Relaxed crystal structures

TaRhTe4 (Pmn21), relaxed in r2SCAN+rVV10:
{"group": "Pmn2_1", "cell": {"a": 3.778, "b": 12.67, "c": 13.324}, "sites": [["Rh", "2a", 0, 0.0343, 0], ["Rh", "2a", 0, 0.2516, 0.4927], ["Ta", "2a", 0, 0.5534, 0.0035], ["Ta", "2a", 0, 0.7679, 0.4921], ["Te", "2a", 0, 0.0652, 0.3987], ["Te", "2a", 0, 0.1762, 0.8505], ["Te", "2a", 0, 0.3507, 0.1064], ["Te", "2a", 0, 0.3916, 0.645], ["Te", "2a", 0, 0.5655, 0.3915], ["Te", "2a", 0, 0.693, 0.856], ["Te", "2a", 0, 0.848, 0.0935], ["Te", "2a", 0, 0.9108, 0.6369]]}
